Relaxed structures: P42/mnm MgF2(101) on R-3 CaSnO3(0001)

2 cells of MgF2(101) on 2 of CaSnO3(0001), with [10-1] along [1-210]; the film is strained by +3.9% and +0.2% in the plane and −1.5% along its normal. The learned potential PET-MAD placed the film on the substrate, for up to three pairs of terminations. DFT then relaxed up to 6 Å on each side of the interface, with the rest of the substrate held and the rest of the film rigid, and the same atoms of each slab alone.

The interface (16 Ca, 64 F, 32 Mg, 48 O and 16 Sn atoms), relaxed in r2SCAN+rVV10:
176
Lattice="5.5036 0 0 0 9.5325 0 0 0 53.76" pbc="T T F"
Ca 0.001 -0.001 7.095
Ca 2.753 4.766 7.095
O 3.435 0.041 7.763
O 1.07 1.768 7.765
O 3.75 2.955 7.765
O 0.683 4.807 7.763
O 3.822 6.534 7.765
O 0.999 7.722 7.765
Sn 0.001 3.176 8.786
Sn 2.753 7.942 8.786
Sn 2.752 1.588 9.001
Sn 0.001 6.354 9.001
O 4.527 1.83 10.071
O 1.655 3.001 10.073
O 4.83 4.697 10.074
O 1.775 6.596 10.071
O 4.407 7.768 10.073
O 2.079 9.463 10.074
Ca 2.753 4.765 11.022
Ca 0.001 9.531 11.022
Ca 0 3.178 11.9
Ca 2.752 7.944 11.9
O 3.876 0.171 12.837
O 0.962 1.324 12.837
O 3.418 3.271 12.837
O 1.124 4.937 12.837
O 3.713 6.091 12.837
O 0.666 8.037 12.837
Sn 2.752 1.589 13.81
Sn 0 6.355 13.81
Sn 0 0 14.191
Sn 2.752 4.766 14.191
O 1.79 0.264 15.164
O 4.379 1.418 15.164
O 2.086 3.084 15.164
O 4.542 5.031 15.164
O 1.628 6.184 15.164
O 4.838 7.85 15.164
Ca 0 3.178 16.101
Ca 2.752 7.944 16.101
Ca 2.752 1.589 16.984
Ca 0 6.355 16.984
O 0.666 1.683 17.922
O 3.876 3.348 17.922
O 0.962 4.502 17.922
O 3.418 6.449 17.922
O 1.124 8.114 17.922
O 3.713 9.268 17.922
Sn 0 0 18.895
Sn 2.752 4.766 18.895
Sn 0 3.178 19.275
Sn 2.752 7.944 19.275
O 4.838 1.495 20.249
O 1.79 3.442 20.249
O 4.379 4.596 20.249
O 2.086 6.261 20.249
O 4.542 8.208 20.249
O 1.628 9.362 20.249
Ca 2.758 1.604 21.163
Ca 0.011 6.336 21.226
Ca 2.754 4.872 22.047
Ca 0.014 9.427 22.048
O 0.924 1.731 22.986
O 3.551 2.992 22.999
O 3.504 0.098 23.067
O 0.748 4.81 23.072
O 3.95 6.585 23.065
O 1.088 7.625 23.055
Sn 5.35 3.216 24.031
Sn 2.586 1.544 24.235
Sn 2.828 7.908 24.199
Sn 0.084 6.395 24.413
O 2.005 9.436 25.228
O 4.803 4.76 25.254
O 4.1 2.192 25.416
O 1.303 2.613 25.424
O 1.868 6.5 25.442
O 4.553 7.847 25.422
Ca 5.393 0.4 25.735
Ca 2.656 4.389 25.739
F 3.827 0.28 27.497
F 1.108 4.603 27.488
F 3.684 5.143 27.62
F 0.908 9.3 27.65
Mg 5.003 3.745 28.04
Mg 2.236 1.144 28.103
Mg 2.106 6.106 28.145
Mg 4.843 8.339 28.201
F 0.551 2.161 28.699
F 3.308 2.733 28.679
F 0.423 6.872 28.824
F 3.17 7.557 28.847
F 2.101 0.417 29.939
F 4.865 4.474 29.903
F 2.08 5.181 29.921
F 4.814 9.266 29.949
Mg 3.179 3.638 30.536
Mg 0.419 1.279 30.554
Mg 0.423 5.991 30.625
Mg 3.167 8.424 30.645
F 4.284 2.152 31.291
F 1.54 2.757 31.287
F 4.296 6.918 31.317
F 1.536 7.506 31.323
F 3.105 4.536 32.345
F 0.356 0.373 32.354
F 0.349 5.123 32.386
F 3.103 9.304 32.395
Mg 4.223 1.259 33.088
Mg 1.472 3.642 33.086
Mg 4.223 6.026 33.088
Mg 1.472 8.409 33.086
F 2.623 2.186 33.828
F 5.373 2.712 33.829
F 2.623 6.952 33.828
F 5.373 7.478 33.829
F 4.151 0.332 34.836
F 1.404 4.572 34.834
F 4.151 5.098 34.836
F 1.404 9.338 34.834
Mg 2.553 1.259 35.577
Mg 5.306 3.642 35.575
Mg 2.553 6.026 35.577
Mg 5.306 8.409 35.575
F 0.954 2.186 36.318
F 3.703 2.712 36.318
F 0.954 6.952 36.318
F 3.703 7.478 36.318
F 2.482 0.332 37.325
F 5.238 4.572 37.323
F 2.482 5.098 37.325
F 5.238 9.338 37.323
Mg 0.883 1.259 38.066
Mg 3.636 3.642 38.065
Mg 0.883 6.026 38.066
Mg 3.636 8.409 38.065
F 4.787 2.186 38.807
F 2.034 2.712 38.807
F 4.787 6.952 38.807
F 2.034 7.478 38.807
F 0.812 0.332 39.815
F 3.569 4.572 39.812
F 0.812 5.098 39.815
F 3.569 9.338 39.812
Mg 4.717 1.259 40.555
Mg 1.966 3.642 40.554
Mg 4.717 6.026 40.555
Mg 1.966 8.409 40.554
F 3.118 2.186 41.296
F 0.364 2.712 41.296
F 3.118 6.952 41.296
F 0.364 7.478 41.296
F 4.653 0.345 42.325
F 1.899 4.554 42.323
F 4.653 5.111 42.325
F 1.899 9.32 42.323
Mg 3.034 1.236 43.057
Mg 0.282 3.66 43.058
Mg 3.034 6.003 43.057
Mg 0.282 8.426 43.058
F 1.419 2.177 43.733
F 4.17 2.718 43.733
F 1.419 6.943 43.733
F 4.17 7.484 43.733
F 2.922 0.329 44.887
F 0.17 4.57 44.886
F 2.922 5.095 44.887
F 0.17 9.336 44.886
Mg 1.272 1.39 45.51
Mg 4.023 3.505 45.508
Mg 1.272 6.156 45.51
Mg 4.023 8.271 45.508
F 5.256 2.235 46.261
F 2.502 2.664 46.263
F 5.256 7.001 46.261
F 2.502 7.43 46.263

The strained slab of P42/mnm MgF2(101) alone (64 F and 32 Mg atoms), relaxed in r2SCAN+rVV10:
96
Lattice="5.5036 0 0 0 9.5325 0 0 0 32" pbc="T T F"
F 3.869 0.273 6.568
F 1.117 4.595 6.568
F 3.869 5.039 6.567
F 1.117 9.361 6.567
Mg 2.341 1.107 7.306
Mg 5.093 3.761 7.306
Mg 2.341 5.873 7.306
Mg 5.093 8.527 7.306
F 0.687 2.172 7.933
F 3.439 2.695 7.933
F 0.687 6.938 7.933
F 3.439 7.462 7.933
F 2.192 0.327 9.089
F 4.944 4.542 9.089
F 2.192 5.093 9.089
F 4.944 9.308 9.089
Mg 0.57 1.266 9.753
Mg 3.323 3.602 9.753
Mg 0.57 6.033 9.753
Mg 3.323 8.368 9.753
F 4.453 2.152 10.489
F 1.701 2.717 10.489
F 4.453 6.918 10.489
F 1.701 7.483 10.489
F 0.504 0.343 11.527
F 3.257 4.526 11.527
F 0.504 5.109 11.527
F 3.257 9.292 11.527
Mg 4.381 1.244 12.261
Mg 1.631 3.627 12.26
Mg 4.381 6.01 12.261
Mg 1.631 8.393 12.26
F 2.782 2.171 13.002
F 0.028 2.696 13.002
F 2.782 6.937 13.002
F 0.028 7.463 13.002
F 4.31 0.316 14.01
F 1.563 4.557 14.008
F 4.31 5.083 14.01
F 1.563 9.323 14.008
Mg 5.465 3.627 14.749
Mg 5.465 8.393 14.749
Mg 2.712 1.244 14.751
Mg 2.712 6.01 14.751
F 1.112 2.171 15.491
F 3.862 2.696 15.492
F 1.112 6.937 15.491
F 3.862 7.463 15.492
F 2.64 0.316 16.499
F 5.397 4.557 16.497
F 2.64 5.083 16.499
F 5.397 9.323 16.497
Mg 1.042 1.244 17.24
Mg 3.795 3.627 17.238
Mg 1.042 6.01 17.24
Mg 3.795 8.393 17.238
F 4.946 2.171 17.981
F 2.192 2.696 17.981
F 4.946 6.937 17.981
F 2.192 7.463 17.981
F 0.971 0.316 18.988
F 3.727 4.557 18.986
F 0.971 5.083 18.988
F 3.727 9.323 18.986
Mg 4.876 1.244 19.729
Mg 2.125 3.627 19.728
Mg 4.876 6.01 19.729
Mg 2.125 8.393 19.728
F 3.276 2.171 20.47
F 0.522 2.696 20.47
F 3.276 6.937 20.47
F 0.522 7.463 20.47
F 4.811 0.329 21.499
F 2.058 4.539 21.497
F 4.811 5.096 21.499
F 2.058 9.305 21.497
Mg 3.192 1.221 22.231
Mg 0.44 3.645 22.232
Mg 3.192 5.987 22.231
Mg 0.44 8.411 22.232
F 1.578 2.162 22.906
F 4.329 2.703 22.907
F 1.578 6.928 22.906
F 4.329 7.469 22.907
F 3.081 0.314 24.061
F 0.329 4.555 24.06
F 3.081 5.08 24.061
F 0.329 9.321 24.06
Mg 1.431 1.375 24.684
Mg 4.182 3.49 24.682
Mg 1.431 6.141 24.684
Mg 4.182 8.256 24.682
F 5.415 2.22 25.434
F 2.66 2.648 25.437
F 5.415 6.986 25.434
F 2.66 7.415 25.437
